Relaxed structures: P6/mmm BaAg5(0001) on C2/m Ni3Sn4(001)

4 cells of BaAg5(0001) on 5 of Ni3Sn4(001), with [2-1-10] along [1-50]; the film is strained by +4.2% and +0.1% in the plane and −1.8% along its normal. The learned potential PET-MAD placed the film on the substrate, for up to three pairs of terminations. DFT then relaxed up to 6 Å on each side of the interface, with the rest of the substrate held and the rest of the film rigid, and the same atoms of each slab alone.

The interface (60 Ag, 12 Ba, 45 Ni and 60 Sn atoms), relaxed in r2SCAN+rVV10:
177
Lattice="-10.1015 -6.0676 0 10.1015 -6.0676 0 0 0 40.32" pbc="T T F"
Ni 0 -11.572 7.044
Sn -2.021 -9.985 6.957
Sn 2.02 -9.985 6.957
Ni -6.061 -5.504 7.044
Ni -2.021 -5.504 7.044
Ni 2.02 -5.504 7.044
Ni 6.061 -5.504 7.044
Sn -4.041 -3.917 6.957
Sn 0 -3.917 6.957
Sn 4.04 -3.917 6.957
Sn -8.083 -7.096 7.416
Sn -4.042 -7.096 7.416
Sn -0.002 -7.096 7.416
Sn 4.039 -7.096 7.416
Sn 8.08 -7.096 7.416
Ni -4.042 -9.399 8.466
Ni -0.001 -9.399 8.466
Ni 4.039 -9.399 8.466
Ni -2.022 -3.331 8.466
Ni 2.019 -3.331 8.466
Sn 0 -11.77 9.491
Sn -6.061 -5.703 9.491
Sn -2.02 -5.703 9.491
Sn 2.021 -5.703 9.491
Sn 6.061 -5.703 9.491
Sn -2.021 -8.942 10.015
Sn 2.019 -8.942 10.015
Sn -4.041 -2.874 10.015
Sn -0.001 -2.874 10.015
Sn 4.04 -2.874 10.015
Ni -8.081 -7.268 10.181
Ni -4.04 -7.268 10.181
Ni 0 -7.268 10.181
Ni 4.041 -7.268 10.181
Ni 8.081 -7.268 10.181
Ni -6.061 -6.859 11.815
Ni -2.02 -6.859 11.815
Ni 2.02 -6.859 11.815
Ni 6.061 -6.859 11.815
Ni 0 -0.791 11.815
Sn -8.081 -5.152 11.93
Sn -4.041 -5.152 11.93
Sn 0 -5.152 11.93
Sn 4.041 -5.152 11.93
Sn 8.081 -5.152 11.93
Sn -4.041 -8.427 12.562
Sn 0 -8.427 12.562
Sn 4.041 -8.427 12.562
Sn -2.02 -2.36 12.562
Sn 2.02 -2.36 12.562
Ni 0 -10.773 13.503
Ni -6.061 -4.705 13.503
Ni -2.02 -4.705 13.503
Ni 2.02 -4.705 13.503
Ni 6.061 -4.705 13.503
Sn -6.061 -7.05 14.444
Sn -2.02 -7.05 14.444
Sn 2.02 -7.05 14.444
Sn 6.061 -7.05 14.444
Sn 0 -0.982 14.444
Sn -2.02 -10.325 15.076
Sn 2.02 -10.325 15.076
Sn -4.041 -4.258 15.076
Sn 0 -4.258 15.076
Sn 4.041 -4.258 15.076
Ni -4.041 -8.619 15.191
Ni 0 -8.619 15.191
Ni 4.041 -8.619 15.191
Ni -2.02 -2.551 15.191
Ni 2.02 -2.551 15.191
Ni -6.075 -8.214 16.82
Ni -2.045 -8.229 16.83
Ni 6.083 -8.229 16.829
Ni 0.012 -2.149 16.824
Ni 2.019 -8.251 16.85
Sn -0.02 -6.569 16.9
Sn 4.054 -6.569 16.897
Sn -8.084 -6.519 16.994
Sn -4.071 -6.53 16.956
Sn 8.111 -6.532 16.956
Sn -0.027 -9.76 17.541
Sn -6.038 -3.691 17.546
Sn -2.006 -3.723 17.531
Sn 2.018 -3.744 17.527
Sn 6.045 -3.724 17.529
Ni 2.016 -6.134 18.409
Ni 6.065 -6.103 18.449
Ni 0.003 -12.096 18.531
Ni -2.028 -6.102 18.458
Ni -6.069 -6.026 18.53
Sn -6.152 -8.363 19.454
Sn -2.134 -8.401 19.541
Sn 6.164 -8.396 19.539
Sn 0.09 -2.297 19.467
Sn 2.014 -8.421 19.637
Sn 0.047 -5.626 19.876
Sn 3.991 -5.646 19.872
Ni -0.099 -9.985 20.025
Ni -1.881 -3.95 20.035
Ni 5.902 -3.955 20.031
Ni -5.968 -3.914 20.033
Sn -3.942 -5.692 20.085
Sn 7.969 -5.684 20.083
Ni 2.026 -3.938 20.093
Sn -8.087 -5.41 20.173
Ag -0.354 -8.171 21.907
Ag 4.347 -8.146 21.9
Ag 1.989 -6.407 21.934
Ag 1.984 -1.587 21.868
Ag -5.3 -8.385 22.073
Ag -0.847 -2.294 22.066
Ag -0.33 -11.543 22.169
Ag -2.78 -9.772 22.171
Ag -5.786 -5.507 22.153
Ag -3.357 -3.709 22.151
Ag -0.708 -5.154 22.384
Ag 4.662 -5.15 22.393
Ba 2.001 -9.924 23.868
Ba -3.091 -6.663 24.16
Ba 7.06 -6.649 24.159
Ag -1.21 -9.659 24.335
Ag -6.527 -7.013 24.294
Ag 0.36 -6.914 24.292
Ag 3.605 -6.911 24.296
Ba 1.972 -3.899 24.284
Ag -4.901 -3.589 24.33
Ag 0.387 -0.94 24.295
Ag -1.529 -3.586 24.418
Ag 5.482 -3.589 24.43
Ag -0.491 -11.344 26.481
Ag -8.12 -6.771 26.544
Ag 1.981 -6.776 26.545
Ag -5.645 -5.275 26.477
Ag -0.572 -5.273 26.492
Ag 4.533 -5.274 26.498
Ag -2.983 -9.819 26.565
Ag -5.573 -8.267 26.602
Ag -0.488 -8.284 26.588
Ag 4.451 -8.289 26.584
Ag -3.15 -3.756 26.567
Ag -0.567 -2.202 26.597
Ag -1.386 -9.803 28.765
Ba 1.982 -9.802 28.766
Ag -6.437 -6.769 28.765
Ba -3.069 -6.768 28.766
Ag 0.3 -6.769 28.766
Ag 3.665 -6.769 28.765
Ba 7.033 -6.768 28.766
Ag -4.751 -3.735 28.766
Ag -1.386 -3.735 28.765
Ba 1.982 -3.734 28.766
Ag 5.351 -3.735 28.766
Ag 0.3 -0.701 28.766
Ag -0.543 -11.316 31.014
Ag -3.066 -9.799 30.973
Ag -5.594 -8.283 31.014
Ag -0.546 -8.284 31.019
Ag 4.508 -8.283 31.014
Ag -8.117 -6.765 30.973
Ag 1.985 -6.765 30.973
Ag -5.597 -5.25 31.019
Ag 4.505 -5.25 31.019
Ag -0.543 -5.249 31.014
Ag -3.066 -3.731 30.973
Ag -0.546 -2.216 31.019
Ag -1.463 -9.8 33.234
Ag -6.514 -6.766 33.234
Ag 0.366 -6.754 33.224
Ag 3.588 -6.766 33.234
Ag -4.685 -3.72 33.224
Ag -1.463 -3.732 33.234
Ag 5.416 -3.72 33.224
Ag 0.366 -0.686 33.224
Ba 1.977 -9.795 33.339
Ba -3.073 -6.761 33.339
Ba 7.028 -6.761 33.339
Ba 1.977 -3.728 33.339

The strained slab of P6/mmm BaAg5(0001) alone (60 Ag and 12 Ba atoms), relaxed in r2SCAN+rVV10:
72
Lattice="-10.1015 -6.0676 0 10.1015 -6.0676 0 0 0 25.6" pbc="T T F"
Ag -0.551 -11.304 7.223
Ag -3.075 -9.787 7.184
Ag -5.602 -8.271 7.223
Ag -0.549 -8.27 7.226
Ag 4.499 -8.271 7.223
Ag -8.126 -6.753 7.184
Ag 1.976 -6.753 7.184
Ag -5.6 -5.236 7.226
Ag -0.551 -5.237 7.223
Ag 4.502 -5.236 7.226
Ag -3.075 -3.719 7.184
Ag -0.549 -2.202 7.226
Ba 1.977 -9.79 9.249
Ba -3.074 -6.756 9.249
Ba 7.028 -6.756 9.249
Ba 1.977 -3.722 9.249
Ag -1.405 -9.79 9.405
Ag -6.455 -6.756 9.405
Ag 0.312 -6.75 9.404
Ag 3.646 -6.756 9.405
Ag -4.739 -3.716 9.404
Ag -1.405 -3.722 9.405
Ag 5.363 -3.716 9.404
Ag 0.312 -0.683 9.404
Ag -0.545 -11.31 11.61
Ag -3.072 -9.785 11.62
Ag -5.596 -8.276 11.61
Ag -0.548 -8.274 11.609
Ag 4.506 -8.276 11.61
Ag -8.123 -6.752 11.62
Ag 1.979 -6.752 11.62
Ag -5.598 -5.24 11.609
Ag -0.545 -5.242 11.61
Ag 4.503 -5.24 11.609
Ag -3.072 -3.718 11.62
Ag -0.548 -2.206 11.609
Ag -1.387 -9.791 13.843
Ba 1.982 -9.79 13.843
Ag -6.438 -6.757 13.843
Ba -3.069 -6.756 13.843
Ag 0.299 -6.757 13.843
Ag 3.664 -6.757 13.843
Ba 7.032 -6.756 13.843
Ag -4.752 -3.723 13.843
Ag -1.387 -3.724 13.843
Ba 1.982 -3.723 13.843
Ag 5.35 -3.723 13.843
Ag 0.299 -0.69 13.843
Ag -0.544 -11.305 16.092
Ag -3.066 -9.787 16.051
Ag -5.594 -8.271 16.092
Ag -0.547 -8.272 16.096
Ag 4.507 -8.271 16.092
Ag -8.117 -6.753 16.051
Ag 1.984 -6.753 16.051
Ag -5.598 -5.239 16.096
Ag -0.544 -5.237 16.092
Ag 4.504 -5.239 16.096
Ag -3.066 -3.719 16.051
Ag -0.547 -2.205 16.096
Ag -1.464 -9.788 18.311
Ag -6.514 -6.755 18.311
Ag 3.587 -6.755 18.311
Ag 0.365 -6.742 18.302
Ag -4.686 -3.709 18.302
Ag -1.464 -3.721 18.311
Ag 5.416 -3.709 18.302
Ag 0.365 -0.675 18.302
Ba 1.977 -9.784 18.416
Ba -3.074 -6.75 18.416
Ba 7.028 -6.75 18.416
Ba 1.977 -3.716 18.416

The interface (60 Ag, 12 Ba, 45 Ni and 60 Sn atoms), relaxed in r2SCAN+rVV10:
177
Lattice="-10.1015 -6.0676 0 10.1015 -6.0676 0 0 0 40.32" pbc="T T F"
Sn -2.021 -9.985 6.879
Sn 2.02 -9.985 6.879
Sn -4.041 -3.917 6.879
Sn 0 -3.917 6.879
Sn 4.04 -3.917 6.879
Ni 0 -11.572 6.967
Ni -6.061 -5.504 6.967
Ni -2.021 -5.504 6.967
Ni 2.02 -5.504 6.967
Ni 6.061 -5.504 6.967
Sn -8.083 -7.096 7.339
Sn -4.042 -7.096 7.339
Sn -0.002 -7.096 7.339
Sn 4.039 -7.096 7.339
Sn 8.08 -7.096 7.339
Ni -4.042 -9.399 8.388
Ni -0.001 -9.399 8.388
Ni 4.039 -9.399 8.388
Ni -2.022 -3.331 8.388
Ni 2.019 -3.331 8.388
Sn 0 -11.77 9.414
Sn -6.061 -5.703 9.414
Sn -2.02 -5.703 9.414
Sn 2.021 -5.703 9.414
Sn 6.061 -5.703 9.414
Sn -2.021 -8.942 9.937
Sn 2.019 -8.942 9.937
Sn -4.041 -2.874 9.937
Sn -0.001 -2.874 9.937
Sn 4.04 -2.874 9.937
Ni -8.081 -7.268 10.104
Ni -4.04 -7.268 10.104
Ni 0 -7.268 10.104
Ni 4.041 -7.268 10.104
Ni 8.081 -7.268 10.104
Ni -6.061 -6.859 11.737
Ni -2.02 -6.859 11.737
Ni 2.02 -6.859 11.737
Ni 6.061 -6.859 11.737
Ni 0 -0.791 11.737
Sn -8.081 -5.152 11.853
Sn -4.041 -5.152 11.853
Sn 0 -5.152 11.853
Sn 4.041 -5.152 11.853
Sn 8.081 -5.152 11.853
Sn -4.041 -8.427 12.484
Sn 0 -8.427 12.484
Sn 4.041 -8.427 12.484
Sn -2.02 -2.36 12.484
Sn 2.02 -2.36 12.484
Ni 0 -10.773 13.426
Ni -6.061 -4.705 13.426
Ni -2.02 -4.705 13.426
Ni 2.02 -4.705 13.426
Ni 6.061 -4.705 13.426
Sn -6.061 -7.05 14.367
Sn -2.02 -7.05 14.367
Sn 2.02 -7.05 14.367
Sn 6.061 -7.05 14.367
Sn 0 -0.982 14.367
Sn -2.02 -10.325 14.998
Sn 2.02 -10.325 14.998
Sn -4.041 -4.258 14.998
Sn 0 -4.258 14.998
Sn 4.041 -4.258 14.998
Ni -4.041 -8.619 15.114
Ni 0 -8.619 15.114
Ni 4.041 -8.619 15.114
Ni -2.02 -2.551 15.114
Ni 2.02 -2.551 15.114
Ni 2.02 -8.221 16.747
Ni -6.044 -8.243 16.762
Ni -2.007 -8.234 16.768
Ni 6.047 -8.234 16.768
Sn -8.081 -6.572 16.833
Ni -0.016 -2.176 16.762
Sn -4.018 -6.553 16.863
Sn -0.005 -6.554 16.91
Sn 4.046 -6.554 16.911
Sn 8.058 -6.553 16.862
Sn 2.02 -3.743 17.345
Sn 0.028 -9.804 17.451
Sn -6.089 -3.737 17.451
Sn -2.03 -3.708 17.47
Sn 6.07 -3.708 17.471
Ni -6.099 -6.131 18.326
Ni 0.039 -0.063 18.326
Ni 2.02 -6.077 18.421
Ni -2.016 -6.088 18.474
Ni 6.056 -6.089 18.474
Sn 2.02 -8.386 19.421
Sn -6.035 -8.412 19.547
Sn -1.931 -8.41 19.474
Sn 5.972 -8.411 19.475
Sn -0.025 -2.345 19.546
Ni 2.021 -3.974 19.748
Sn -4.168 -5.584 19.846
Sn 8.209 -5.585 19.845
Ni -2.14 -3.973 19.938
Ni 6.182 -3.973 19.939
Ni 0.097 -10.076 19.96
Sn -8.081 -5.777 19.991
Sn -0.023 -5.538 20.027
Sn 4.064 -5.538 20.027
Ni -6.159 -4.008 19.961
Ag -6.072 -6.352 22.035
Ag 0.011 -0.285 22.035
Ag -1.491 -9.7 22.123
Ag -4.581 -3.63 22.126
Ag -4.645 -9.132 22.202
Ag -1.413 -3.068 22.203
Ag 0.585 -6.525 22.46
Ag 3.457 -6.529 22.459
Ba 2.022 -3.287 22.477
Ba -2.628 -6.477 22.607
Ba 6.669 -6.48 22.606
Ba 2.017 -9.599 22.699
Ag -8.081 -6.443 24.381
Ag -0.592 -11.028 24.487
Ag -3.053 -9.476 24.48
Ag -5.545 -7.853 24.491
Ag -5.471 -4.961 24.489
Ag -3.009 -3.409 24.478
Ag -0.515 -1.785 24.491
Ag -0.455 -8.077 24.573
Ag 4.494 -8.079 24.573
Ag -0.416 -4.778 24.563
Ag 4.457 -4.778 24.562
Ag 2.021 -6.448 24.737
Ag -1.383 -9.485 26.744
Ag -6.446 -6.393 26.711
Ag -4.675 -3.417 26.744
Ag -1.373 -3.343 26.738
Ag 5.412 -3.343 26.738
Ag 0.384 -0.323 26.71
Ag 0.256 -6.421 26.773
Ag 3.786 -6.42 26.773
Ba 2.019 -3.369 26.849
Ba 2.022 -9.443 26.91
Ba -3.057 -6.413 26.855
Ba 7.098 -6.412 26.854
Ag -0.503 -10.963 28.975
Ag -3.03 -9.442 28.974
Ag -5.554 -7.929 28.975
Ag -0.506 -7.929 28.975
Ag 4.548 -7.929 28.975
Ag -8.081 -6.409 28.974
Ag 2.02 -6.409 28.974
Ag -5.557 -4.895 28.975
Ag -0.503 -4.896 28.975
Ag 4.545 -4.895 28.975
Ag -3.03 -3.375 28.974
Ag -0.506 -1.862 28.975
Ag -1.358 -9.444 31.183
Ag -6.409 -6.41 31.183
Ag 0.351 -6.404 31.185
Ag 3.693 -6.41 31.183
Ag -4.699 -3.371 31.185
Ag -1.358 -3.376 31.183
Ag 5.402 -3.371 31.185
Ag 0.351 -0.337 31.185
Ba 2.019 -9.445 31.34
Ba -3.031 -6.411 31.34
Ba 7.07 -6.411 31.34
Ba 2.019 -3.377 31.34
Ag -0.51 -10.959 33.368
Ag -3.034 -9.441 33.404
Ag -5.561 -7.925 33.368
Ag -0.509 -7.925 33.365
Ag 4.54 -7.925 33.368
Ag -8.084 -6.407 33.404
Ag 2.017 -6.407 33.404
Ag -5.56 -4.891 33.365
Ag -0.511 -4.891 33.368
Ag 4.542 -4.891 33.365
Ag -3.034 -3.374 33.404
Ag -0.509 -1.858 33.365

The strained slab of P6/mmm BaAg5(0001) alone (60 Ag and 12 Ba atoms), relaxed in r2SCAN+rVV10:
72
Lattice="-10.1015 -6.0676 0 10.1015 -6.0676 0 0 0 25.6" pbc="T T F"
Ba 2.023 -9.778 7.191
Ba -3.014 -6.082 7.185
Ba 7.061 -6.083 7.185
Ba 2.024 -3.687 7.219
Ag -4.59 -9.064 7.383
Ag -1.452 -9.077 7.383
Ag -6.476 -6.773 7.384
Ag 0.459 -6.786 7.386
Ag 3.588 -6.787 7.385
Ag -4.602 -3.01 7.383
Ag -1.462 -2.997 7.383
Ag 0.422 -0.706 7.385
Ag -0.502 -10.969 9.472
Ag -5.552 -4.901 9.472
Ag -0.502 -4.902 9.473
Ag 4.55 -4.901 9.473
Ag -3.026 -9.521 9.618
Ag -8.077 -6.365 9.607
Ag 2.024 -6.349 9.624
Ag -3.027 -3.453 9.618
Ag -5.563 -7.949 9.716
Ag -0.504 -7.933 9.711
Ag 4.552 -7.933 9.711
Ag -0.49 -1.881 9.716
Ag -1.351 -9.536 11.821
Ba 2.025 -9.394 11.834
Ba -3.032 -6.482 11.834
Ba 7.082 -6.482 11.834
Ag -6.408 -6.34 11.818
Ag 0.346 -6.343 11.822
Ag 3.702 -6.343 11.823
Ag -4.702 -3.47 11.82
Ag -1.354 -3.474 11.822
Ag 5.403 -3.474 11.822
Ba 2.025 -3.33 11.848
Ag 0.355 -0.272 11.818
Ag -0.499 -10.976 14.056
Ag -3.026 -9.456 14.055
Ag -5.55 -7.943 14.056
Ag -0.502 -7.943 14.056
Ag 4.552 -7.943 14.056
Ag -8.077 -6.422 14.055
Ag 2.025 -6.422 14.055
Ag -5.553 -4.909 14.056
Ag -0.499 -4.909 14.056
Ag 4.549 -4.909 14.056
Ag -3.026 -3.388 14.055
Ag -0.502 -1.875 14.056
Ag -1.354 -9.457 16.264
Ag -6.405 -6.424 16.264
Ag 0.356 -6.418 16.266
Ag 3.697 -6.424 16.264
Ag -4.695 -3.384 16.266
Ag -1.354 -3.39 16.264
Ag 5.407 -3.384 16.266
Ag 0.356 -0.35 16.266
Ba 2.024 -9.458 16.421
Ba -3.027 -6.424 16.421
Ba 7.075 -6.424 16.421
Ba 2.024 -3.39 16.421
Ag -0.506 -10.972 18.449
Ag -5.557 -7.938 18.449
Ag -0.505 -7.939 18.446
Ag 4.545 -7.938 18.449
Ag -5.556 -4.905 18.446
Ag -0.506 -4.905 18.449
Ag 4.546 -4.905 18.446
Ag -0.505 -1.871 18.446
Ag -3.029 -9.455 18.484
Ag -8.08 -6.421 18.484
Ag 2.021 -6.421 18.484
Ag -3.029 -3.387 18.484
